Relaxed structures: Pt on In2AsP(110)

The contact is strained to fit the semiconductor's face, in one or more orientations, and the learned potential PET-MAD chose the terminations. DFT then relaxed each cell, with the semiconductor's middle held.

A periodic cell with two interfaces (As18In41P21Pt70), relaxed in r2SCAN:
150
Lattice="0 6.001 0 -12.7437 0 0 -0.589 2.4491 40.8848" pbc="T T T"
P -10.62 1.5 1.062
P -6.372 1.5 1.062
P -2.124 1.5 1.062
In -12.744 6.048 1.062
In -8.496 6.048 1.062
In -4.248 6.048 1.062
In -10.62 2.953 3.186
In -6.372 2.953 3.186
In -2.124 2.953 3.186
As -12.744 4.501 3.186
As -8.496 4.501 3.186
As -4.248 4.501 3.186
P -10.62 1.5 5.309
P -6.372 1.5 5.309
P -2.124 1.5 5.309
In -12.744 6.048 5.309
In -8.496 6.048 5.309
In -4.248 6.048 5.309
As -8.458 4.501 7.324
In -10.549 2.965 7.401
In -6.331 2.975 7.382
As -12.717 4.452 7.381
In -2.123 2.929 7.5
As -4.237 4.546 7.542
P -7.088 1.767 9.525
P -2.095 1.448 9.636
In -12.852 5.819 9.613
In -8.455 5.526 9.734
In -4.179 5.954 9.812
P -10.219 2.304 9.884
Pt -8.233 3.13 10.989
Pt -10.715 6.408 11.061
Pt -6.107 0.928 11.418
As -1.682 4.192 11.384
Pt -2.012 1.852 11.989
In -11.056 3.88 11.972
Pt -3.566 5.338 12.316
As -8.711 1.167 12.531
In -4.534 2.745 12.595
In -6.936 4.695 12.746
In -12.651 6.456 12.938
Pt -0.652 3.767 13.647
Pt -9.155 3.257 13.746
Pt -5.217 6.471 14.2
In -2.58 1.13 14.739
Pt -6.144 3.117 14.837
Pt -3.438 4.076 14.822
Pt -7.902 6.597 14.752
In -11.483 2.423 15.118
As -9.81 5.184 15.101
Pt -12.166 5.739 15.441
P -1.402 4.2 15.826
P -6.156 5.193 15.928
Pt -9.001 2.523 16.377
Pt -2.518 2.613 17.148
Pt -1.565 6.065 17.143
In -5.026 1.589 17.189
Pt -4.241 4.983 17.293
Pt -12.633 3.703 17.445
Pt -10.104 4.883 17.439
Pt -6.695 3.618 17.521
Pt -7.574 6.25 17.458
Pt -11.421 1.264 17.559
P -8.998 2.508 18.552
Pt -2.048 4.349 19.322
Pt -3.264 6.77 19.282
Pt -0.781 1.888 19.364
Pt -4.527 3.149 19.454
Pt -12.226 5.508 19.498
Pt -7.022 1.907 19.628
Pt -10.964 3.099 19.59
Pt -5.77 5.552 19.566
Pt -8.31 4.351 19.681
Pt -9.642 6.654 19.658
Pt -2.572 2.556 21.402
Pt -1.402 6.132 21.418
Pt -5.049 1.363 21.485
Pt -12.868 3.713 21.492
Pt -3.83 4.965 21.458
Pt -11.657 7.275 21.548
Pt -6.373 3.742 21.599
Pt -10.329 4.895 21.604
Pt -7.669 6.126 21.644
Pt -9.011 2.498 21.696
Pt -6.994 1.953 23.545
Pt -4.458 3.138 23.477
Pt -1.995 4.342 23.486
Pt -12.244 5.475 23.522
Pt -5.716 5.594 23.516
Pt -0.78 1.905 23.565
Pt -10.96 3.066 23.554
Pt -8.342 4.308 23.581
Pt -9.681 6.661 23.571
Pt -3.201 6.786 23.552
Pt -8.944 2.465 25.512
Pt -3.941 4.993 25.503
Pt -7.616 6.11 25.499
Pt -11.594 7.2 25.537
Pt -12.641 3.732 25.571
Pt -6.535 3.694 25.629
Pt -2.649 2.609 25.732
Pt -10.135 4.897 25.674
Pt -1.417 6.047 25.672
Pt -5.203 7.335 25.716
P -4.641 3.306 26.852
P -1.436 4.159 27.174
In -10.713 2.845 27.523
Pt -0.733 1.959 27.625
Pt -9.161 6.595 27.667
In -3.454 6.608 27.691
In -11.589 5.723 27.908
In -6.988 4.792 28.03
Pt -6.691 7.56 28.057
Pt -1.238 5.584 29.007
Pt -4.822 3.165 29.113
P -8.511 1.966 29.413
Pt -9.199 4.139 29.412
Pt -12.325 3.487 29.614
Pt -5.037 5.812 29.814
Pt -2.492 1.808 30.006
In -2.863 4.439 30.789
As -12.924 7.462 30.831
As -4.659 7.759 31.114
In -7.108 4.933 31.176
In -11.2 5.229 31.249
As -8.986 6.842 31.383
In -0.605 2.454 33.367
P -2.651 4.038 33.392
In -9.099 2.501 33.47
P -11.216 3.95 33.497
P -6.957 3.904 33.505
In -4.753 2.618 33.599
In -11.209 5.402 35.576
In -6.961 5.402 35.576
In -2.713 5.402 35.576
As -9.085 6.95 35.576
As -4.837 6.95 35.576
As -0.589 6.95 35.576
In -9.085 2.496 37.699
In -4.837 2.496 37.699
In -0.589 2.496 37.699
P -11.209 3.95 37.699
P -6.961 3.95 37.699
P -2.713 3.95 37.699
In -11.209 5.402 39.823
In -6.961 5.402 39.823
In -2.713 5.402 39.823
As -9.085 6.95 39.823
As -4.837 6.95 39.823
As -0.589 6.95 39.823

A periodic cell with two interfaces (As24In54P28Pt81), relaxed in r2SCAN:
187
Lattice="8.4958 0 0 0 12.0019 0 -0.2932 3.4055 39.0918" pbc="T T T"
P 2.124 1.5 1.062
P 6.372 1.5 1.062
In 0 6.048 1.062
In 4.248 6.048 1.062
P 2.124 7.501 1.062
P 6.372 7.501 1.062
In 0 12.049 1.062
In 4.248 12.049 1.062
In 2.124 2.953 3.186
In 6.372 2.953 3.186
As 0 4.501 3.186
As 4.248 4.501 3.186
In 2.124 8.954 3.186
In 6.372 8.954 3.186
As 0 10.502 3.186
As 4.248 10.502 3.186
P 2.124 1.5 5.309
P 6.372 1.5 5.309
In 0 6.048 5.309
In 4.248 6.048 5.309
P 2.124 7.501 5.309
P 6.372 7.501 5.309
In 0 12.049 5.309
In 4.248 12.049 5.309
In 2.194 9.015 7.336
In 6.318 2.926 7.43
In 2.099 3.021 7.368
In 6.328 9.02 7.394
As 0.025 10.505 7.414
As -0.056 4.509 7.465
As 4.242 4.568 7.503
As 4.248 10.625 7.542
P 2.076 7.595 9.427
P 6.399 1.339 9.479
P 6.389 7.543 9.502
P 2.486 1.716 9.601
In 0.087 12.019 9.564
In 0.003 6.015 9.668
In 4.224 6.096 9.725
In 4.423 11.685 10.083
In 1.971 9.615 11.02
As 2.364 3.453 11.152
As 6.801 9.094 11.206
In 6.487 2.979 11.406
Pt 1.934 12.287 11.44
Pt 0.212 4.542 11.87
Pt 4.303 4.645 11.929
Pt 4.57 9.672 11.938
In 0.514 7.137 12.819
In 3.943 7.107 12.886
As 7.719 12.538 12.886
In 6.554 5.438 13.149
Pt 2.944 2.239 13.17
Pt 6.465 8.201 13.547
Pt 5.537 1.736 13.589
P 2.183 11.487 13.568
Pt 2.269 9.162 13.704
As 0.768 3.152 13.839
In 5.894 10.852 14
Pt 4.409 4.204 14.671
Pt 0.285 10.918 14.769
Pt 7.937 1.583 15.089
Pt 2.213 6.7 15.099
Pt 3.754 12.149 15.06
Pt 7.846 6.404 15.341
In 4.417 8.269 15.689
P 0.871 8.589 15.702
P 2.662 4.562 16.048
P 5.919 5.391 16.046
Pt 0.486 3.984 16.156
Pt 7.169 9.026 16.219
In 5.359 2.271 16.352
Pt 2.491 10.19 16.465
Pt 6.344 11.668 16.506
In 1.606 12.999 16.538
Pt 5.788 6.975 17.678
Pt 7.721 1.744 17.811
Pt 2.987 3.089 17.775
Pt 6.804 4.35 17.793
Pt 1.993 5.798 17.81
Pt 4.887 9.712 17.849
Pt 3.947 12.354 17.838
Pt 1.057 8.342 17.935
Pt 0.132 11.027 17.927
Pt 3.461 7.709 19.149
Pt 5.318 2.404 19.173
Pt 0.624 3.716 19.187
Pt 4.39 5.077 19.159
Pt 8.159 6.393 19.205
Pt 7.177 9.015 19.201
Pt 2.52 10.351 19.294
Pt 6.31 11.716 19.26
Pt 1.59 13.013 19.274
Pt 6.745 4.414 20.53
Pt 5.766 7.069 20.541
Pt 7.704 13.726 20.541
Pt 2.99 3.034 20.55
Pt 2.056 5.732 20.585
Pt 1.081 8.367 20.646
Pt 4.87 9.689 20.624
Pt 3.961 12.351 20.627
Pt 0.158 11.032 20.702
Pt 0.667 3.736 21.899
Pt 4.404 5.063 21.924
Pt 5.3 2.383 21.954
Pt 8.197 6.396 21.99
Pt 3.419 7.692 22.046
Pt 7.241 9.032 21.993
Pt 6.31 11.73 22.016
Pt 1.61 13.016 22.048
Pt 2.487 10.351 22.058
Pt 7.679 13.831 23.227
Pt 2.961 3.017 23.333
Pt 6.808 4.392 23.253
Pt 4.89 9.718 23.332
Pt 5.781 7.072 23.361
Pt 4.028 12.318 23.429
Pt 2.059 5.72 23.464
Pt 1.1 8.371 23.464
Pt 0.019 11.107 23.562
Pt 4.517 4.898 24.615
Pt 0.628 3.652 24.741
In 5.19 2.261 24.801
Pt 8.171 6.351 24.793
Pt 7.2 9.061 24.759
Pt 2.375 10.476 24.823
Pt 1.942 13.204 25.031
Pt 3.651 8.077 25.116
P 8.202 12.745 25.059
P 2.899 6.045 25.607
In 5.209 10.936 25.657
Pt 6.766 4.199 26.014
In 5.934 6.989 26.194
In 0.941 8.459 26.293
Pt 6.674 13.06 26.627
P 2.121 11.675 26.792
Pt 1.231 5.296 26.903
In 2.217 2.83 27.132
Pt 7.304 10.331 27.284
Pt 4.169 4.755 27.477
Pt 3.288 9.798 27.453
Pt 4.115 12.709 27.777
P 7.787 4.398 27.971
Pt 0.399 12.284 28.167
Pt 8.006 6.64 28.451
Pt 5.704 8.398 28.481
As 4.81 2.791 28.987
As 8.094 8.927 29.059
Pt 7.328 14.465 29.095
In 2.152 5.952 29.319
In 6.307 11.898 29.311
As 3.452 8.297 29.371
In 5.586 5.94 29.481
As 1.263 14.155 29.537
In 2.551 11.632 29.642
In 3.865 3.319 31.549
In 8.089 3.441 31.565
P 1.793 4.887 31.647
In 4.088 9.341 31.691
In 8.215 9.499 31.684
P 6.081 10.917 31.674
P 5.949 4.872 31.757
P 1.95 10.735 31.879
In 1.831 6.358 33.783
In 6.079 6.358 33.783
As 3.955 7.907 33.783
As 8.203 7.907 33.783
In 1.831 12.359 33.783
In 6.079 12.359 33.783
As 3.955 13.908 33.783
As 8.203 13.908 33.783
In 3.955 3.453 35.906
In 8.203 3.453 35.906
P 1.831 4.906 35.906
P 6.079 4.906 35.906
In 3.955 9.454 35.906
In 8.203 9.454 35.906
P 1.831 10.907 35.906
P 6.079 10.907 35.906
In 1.831 6.358 38.03
In 6.079 6.358 38.03
As 3.955 7.907 38.03
As 8.203 7.907 38.03
In 1.831 12.359 38.03
In 6.079 12.359 38.03
As 3.955 13.908 38.03
As 8.203 13.908 38.03

A periodic cell with two interfaces (As24In51P30Pt91), relaxed in r2SCAN:
196
Lattice="-8.4958 0 0 -4.2479 -12.0019 0 1.3575 -3.7287 40.0487" pbc="T T T"
In -8.496 -11.955 1.062
In -4.248 -11.955 1.062
P -10.62 -10.502 1.062
P -6.372 -10.502 1.062
In -8.496 -5.954 1.062
In -4.248 -5.954 1.062
P -6.372 -4.501 1.062
P -2.124 -4.501 1.062
In -10.62 -9.049 3.186
In -6.372 -9.049 3.186
As -8.496 -7.501 3.186
As -4.248 -7.501 3.186
In -6.372 -3.048 3.186
In -2.124 -3.048 3.186
As -8.496 -1.5 3.186
As -4.248 -1.5 3.186
In -8.496 -11.955 5.309
In -4.248 -11.955 5.309
P -10.62 -10.502 5.309
P -6.372 -10.502 5.309
In -8.496 -5.954 5.309
In -4.248 -5.954 5.309
P -6.372 -4.501 5.309
P -2.124 -4.501 5.309
In -6.484 -8.931 7.305
In -1.999 -2.93 7.313
In -10.722 -9.068 7.399
As -8.283 -1.537 7.36
As -4.165 -1.483 7.406
As -4.325 -7.486 7.549
As -8.635 -7.408 7.536
In -6.172 -3.14 7.503
P -6.335 -10.614 9.338
In -8.614 -11.992 9.535
P -10.698 -10.539 9.514
In -4.246 -12.172 9.591
P -1.645 -3.774 9.682
P -5.492 -4.354 9.774
In -8.877 -6.024 9.883
In -5.025 -6.889 10.092
P -3.468 -4.163 10.881
In -10.315 -8.59 11.148
Pt -0.678 -2.215 11.192
Pt -6.791 -12.158 11.437
As -6.437 -9.596 11.426
Pt -6.991 -4.522 11.551
As -6.77 -2.118 11.634
Pt -7.341 -7.321 11.651
Pt -3.028 -6.235 11.778
Pt -4.426 -8.711 12.38
Pt -2.989 -2.776 12.619
Pt -8.499 -9.714 12.791
In -8.877 -12.543 12.931
In -9.12 -5.536 13.073
As -5.034 -12.951 13.306
In -5.374 -6.343 13.492
In -2.922 -10.543 13.841
Pt -2.14 -7.884 13.797
Pt -5.811 -10.636 13.957
Pt -6.913 -1.465 14.062
Pt -6.994 -4.383 14.338
Pt -3.027 -5.262 14.407
Pt -0.91 -3.088 14.486
In -4.637 -3.043 14.715
Pt -7.683 -7.17 14.821
P -7.517 -9.414 14.968
Pt -6.995 -13.045 15.151
Pt -9.107 -11.043 15.177
P -5.076 -10.479 16.119
As -2.304 -8.011 16.153
P -1.884 -4.32 16.239
Pt -3.204 -11.743 16.347
Pt -8.23 -5.02 16.642
Pt -6.066 -1.911 16.796
Pt -5.223 -4.556 16.862
In -6.076 -6.993 17.148
Pt -0.294 -2.379 17.072
Pt -7.048 -9.629 17.248
Pt -2.962 -6.009 17.344
Pt -3.088 -2.754 17.304
Pt -10.086 -9.948 17.445
Pt -4.24 -8.846 17.427
Pt -8.788 -7.493 17.428
Pt -8.456 -12.198 17.453
Pt -5.755 -12.122 17.457
P -7.036 -3.61 18.028
Pt -8.599 -4.481 19.548
Pt -9.979 -11.587 19.628
Pt -4.319 -6.88 19.625
Pt -5.646 -4.484 19.645
Pt -2.896 -4.373 19.582
Pt -1.492 -2.011 19.648
Pt -7.135 -1.943 19.593
Pt -4.293 -11.619 19.667
Pt -8.543 -9.206 19.666
Pt -5.722 -9.233 19.745
Pt -2.883 -9.239 19.749
Pt -7.154 -6.855 19.659
Pt -1.536 -6.82 19.684
Pt -4.318 -1.955 19.651
Pt -7.095 -11.564 19.759
Pt -11.33 -12.366 21.943
Pt -8.585 -7.522 21.943
Pt -7.17 -5.144 21.92
Pt -1.53 -5.131 21.931
Pt -5.734 -2.785 21.941
Pt -2.912 -2.769 21.927
Pt -0.058 -2.756 21.911
Pt -8.551 -12.365 21.962
Pt -9.988 -9.947 21.96
Pt -7.147 -9.944 22.016
Pt -5.734 -7.532 22.038
Pt -2.942 -7.494 22.01
Pt -4.332 -5.155 22.019
Pt -5.678 -12.371 22.099
Pt -4.273 -9.889 22.12
P -4.108 -11.591 23.649
Pt -1.508 -8.327 24.139
Pt -10.063 -13.185 24.24
Pt -8.633 -10.764 24.188
Pt -8.585 -5.875 24.223
Pt -1.512 -3.555 24.216
Pt -7.21 -3.534 24.216
Pt -7.263 -13.146 24.255
Pt -7.256 -8.303 24.285
Pt -5.855 -5.872 24.355
Pt -4.448 -3.52 24.371
Pt -4.407 -8.208 24.476
Pt -3.084 -5.807 24.503
Pt -5.881 -10.614 24.61
Pt -4.216 -13.307 25.236
Pt -2.637 -10.921 25.404
P -6.276 -14.179 26.011
P -2.762 -8.669 26.021
Pt -1.336 -6.851 26.489
Pt -10.594 -14.41 26.643
Pt -8.827 -9.465 26.561
Pt -7.4 -5.106 26.602
In -8.878 -12.263 26.665
In -6.11 -7.442 26.652
P -3.214 -5.444 26.748
Pt -6.167 -12.068 26.94
Pt -1.297 -4.114 27.042
Pt -4.626 -9.713 27.06
Pt -3.853 -3.173 27.079
In -3.539 -12.25 27.714
Pt -3.594 -7.223 28.263
P -6.532 -3.976 28.323
In -7.008 -9.933 28.487
Pt -8.112 -7.358 28.557
Pt -7.325 -13.5 29.093
In -1.489 -9.207 29.062
As -1.383 -3.248 29.292
Pt -3.299 -14.254 29.476
As -4.466 -9.249 29.464
Pt -4.792 -3.686 29.719
Pt -2.992 -11.133 30.127
Pt -7.166 -5.204 30.226
Pt -2.609 -5.232 30.158
As -7.368 -11.418 30.619
In -4.916 -6.528 30.631
In -9.631 -12.975 30.677
As -0.616 -6.56 30.685
In -5.034 -12.664 30.927
In -2.852 -9.791 32.446
P -0.757 -8.115 32.52
In -2.924 -3.859 32.45
In -7.185 -3.788 32.494
P -4.961 -8.202 32.618
In -7.121 -9.591 32.657
P -9.281 -14.381 32.771
P -5.09 -14.367 32.796
In -9.262 -12.778 34.74
In -5.014 -12.778 34.74
As -7.138 -11.23 34.74
As -2.89 -11.23 34.74
In -5.014 -6.777 34.74
In -0.767 -6.777 34.74
As -7.138 -5.229 34.74
As -2.89 -5.229 34.74
P -9.262 -14.23 36.863
P -5.014 -14.23 36.863
In -7.138 -9.683 36.863
In -2.89 -9.683 36.863
P -5.014 -8.229 36.863
P -0.767 -8.229 36.863
In -7.138 -3.682 36.863
In -2.89 -3.682 36.863
In -9.262 -12.778 38.987
In -5.014 -12.778 38.987
As -7.138 -11.23 38.987
As -2.89 -11.23 38.987
In -5.014 -6.777 38.987
In -0.767 -6.777 38.987
As -7.138 -5.229 38.987
As -2.89 -5.229 38.987

A periodic cell with two interfaces (As18In41P21Pt67), relaxed in r2SCAN:
147
Lattice="4.2479 6.001 0 -8.4958 6.001 0 -1.1028 1.7192 40.361" pbc="T T T"
In -8.496 6.048 1.062
In -4.248 6.048 1.062
In 0 6.048 1.062
P -6.372 7.501 1.062
P -2.124 7.501 1.062
P 2.124 7.501 1.062
In -2.124 2.953 3.186
As -4.248 4.501 3.186
As 0 4.501 3.186
In -6.372 8.954 3.186
In -2.124 8.954 3.186
As -4.248 10.502 3.186
In -4.248 6.048 5.309
In 0 6.048 5.309
P -6.372 7.501 5.309
P -2.124 7.501 5.309
P 2.124 7.501 5.309
In -4.248 12.049 5.309
As -4.276 4.343 7.268
In -2.241 8.921 7.406
As -4.274 10.51 7.402
In -2.095 2.918 7.451
As 0.005 4.508 7.493
In -6.352 8.891 7.578
In -4.09 5.704 9.419
In -0.163 6.211 9.513
P 2.21 7.497 9.63
P -2.286 7.648 9.621
In -4.124 11.988 9.562
P -6.167 7.326 9.7
As 2.326 4.263 10.65
Pt -4.091 7.669 11.281
As -3.731 3.953 11.379
In -2.223 9.634 11.712
Pt 1.126 6.069 11.813
Pt -6.817 8.198 11.896
In -1.166 1.977 12.119
Pt -4.43 11.201 12.171
Pt -1.979 4.528 12.941
As 0.454 4.118 13.061
Pt -4.742 5.404 13.141
P -6.863 6.271 13.281
Pt -2.249 7.395 13.262
P 0.05 7.497 13.257
In -4.775 8.823 13.738
Pt -2.538 2.409 14.587
Pt -3.957 11.181 14.977
In -1.541 9.646 15.19
Pt -0.44 4.331 15.311
In -3.054 5.552 15.338
Pt -5.805 6.786 15.32
Pt -0.58 7.117 15.445
In 1.905 5.726 15.476
In 0.137 1.811 15.62
Pt -4.16 8.822 16.436
Pt -3.99 3.641 17.427
Pt -2.324 10.781 17.536
Pt -1.623 5.325 17.647
Pt -4.91 11.92 17.626
Pt -1.433 2.622 17.662
Pt 0.921 4.2 17.683
Pt -4.236 6.358 17.658
Pt -6.724 7.568 17.739
Pt -1.95 7.98 17.682
Pt 0.694 6.952 17.754
P -5.383 9.671 18.101
Pt -4.006 10.498 19.846
Pt -3.243 5.058 19.901
Pt -5.912 6.154 19.935
Pt -8.641 7.318 19.929
Pt -1.304 9.451 19.885
Pt -0.608 4.01 20.001
Pt 1.74 5.715 19.971
Pt -0.96 6.724 19.984
Pt -3.605 7.777 19.953
Pt 1.349 8.395 19.981
Pt -6.374 8.947 20.043
Pt -4.829 4.897 22.129
Pt -7.609 6.039 22.109
Pt -2.935 9.273 22.125
Pt 0.518 2.767 22.249
Pt 0.11 5.499 22.203
Pt -2.545 6.53 22.201
Pt 2.465 7.131 22.186
Pt -5.281 7.644 22.191
Pt -0.228 8.225 22.235
Pt -5.627 10.433 22.2
Pt -2.192 3.831 22.279
Pt -2.27 10.811 24.293
Pt 1.181 4.28 24.434
Pt -4.157 6.232 24.396
Pt 0.916 6.991 24.433
Pt -1.916 8.091 24.438
Pt -1.119 2.582 24.51
Pt -1.431 5.288 24.531
Pt -6.879 7.527 24.476
Pt -4.682 9.271 24.452
Pt -4.943 11.949 24.526
In -3.822 3.629 24.832
P -3.715 7.862 25.903
Pt -0.712 7.033 26.558
In -3.286 10.769 26.706
Pt -1.758 3.788 26.806
Pt 1.755 5.891 26.782
Pt -5.547 6.718 26.773
In -6.623 9.209 26.787
Pt -8.628 7.453 26.863
P -2.093 5.721 27.913
Pt -2.845 8.117 28.039
As -0.516 9.115 28.017
Pt -5.045 10.543 28.626
Pt -4.216 5.653 28.862
Pt 1.567 8.03 28.898
P 1.448 5.711 29.056
Pt -7.048 6.357 29.095
As -0.254 2.083 29.222
Pt -0.625 4.564 29.244
In -5.015 8.197 29.766
In -0.941 7.19 30.209
In -2.964 4.089 30.701
Pt -6.793 10.182 30.818
As -5.557 5.743 30.993
In -4.332 11.273 31.278
In -0.919 1.592 32.809
In -1.132 7.852 32.929
P -7.441 9.271 32.857
P -3.268 9.347 32.876
P -3.082 3.091 33.015
In -5.34 7.835 32.991
In -3.227 4.672 35.052
In 1.021 4.672 35.052
As -5.351 6.22 35.052
As -1.103 6.22 35.052
In -3.227 10.673 35.052
As -5.351 12.221 35.052
In -1.103 1.766 37.176
P -3.227 3.22 37.176
In -5.351 7.767 37.176
In -1.103 7.767 37.176
P -7.475 9.221 37.176
P -3.227 9.221 37.176
In -3.227 4.672 39.299
In 1.021 4.672 39.299
As -5.351 6.22 39.299
As -1.103 6.22 39.299
In -3.227 10.673 39.299
As -5.351 12.221 39.299
